Relaxed structures from a DFT study of gaseous OsF5; name: osmium pentafluoride

They can include metastable forms and fragments. An ion may have rearranged or come apart. Learned potentials proposed many of the starting structures.

The neutral form of OsF5 (5 F and 1 Os atoms, quartet), relaxed in ωB97X-D3(BJ):
6
pbc="F F F"
Os -0.045 0.078 -0.111
F -1.357 -1.097 -0.704
F 1.12 -0.634 -1.372
F 1.114 1.514 0.105
F -1.357 1.043 0.782
F 0.524 -0.903 1.3

The cation of OsF5 (5 F and 1 Os atoms, charge +1, triplet), relaxed in ωB97X-D3(BJ):
6
pbc="F F F"
Os 0.001 0 0
F -1.233 -0.829 -0.948
F 1.309 -0.893 -0.916
F 0.657 1.538 -0.559
F -1.308 0.892 0.914
F 0.574 -0.707 1.509

The anion of OsF5 (5 F and 1 Os atoms, charge -1, quintet), relaxed in ωB97X-D3(BJ):
6
pbc="F F F"
Os -0.052 0.118 -0.187
F -1.369 -1.108 -0.806
F 1.241 -0.737 -1.292
F 1.189 1.521 0.152
F -1.421 1.15 0.638
F 0.412 -0.945 1.494
